Relaxed point defects in Tb5Ni2Pb (I4/mcm)

Each is one defect in a periodic cell, named by the atoms that it adds and removes. Nearby atoms may have rearranged, and its site needn't be the most stable one. Unless it was free, the lattice is the bulk crystal's, which may come from another functional.

One interstitial H atom (HNi4Pb2Tb10), relaxed in r2SCAN with the lattice free:
17
Lattice="-7.6896 0 0 -7.6896 -7.6896 -0.0001 19.2239 19.2238 6.7194" pbc="T T T"
Ni -10.529 -6.694 0.015
Ni -4.838 -1.003 0.015
Tb -2.631 -1.211 1.832
Tb -5.046 1.203 1.832
Tb -1.189 2.646 1.779
Tb 1.201 5.036 1.779
Pb -3.839 3.841 3.359
Pb 0.006 7.686 3.359
H 3.851 7.686 3.359
Tb 2.644 6.479 4.886
Tb 5.058 8.893 4.886
Tb 8.891 10.336 4.939
Tb 6.501 12.726 4.939
Ni 12.54 14.376 6.703
Tb 7.696 15.375 6.719
Ni 10.541 16.375 6.703
Tb 11.541 19.22 6.719
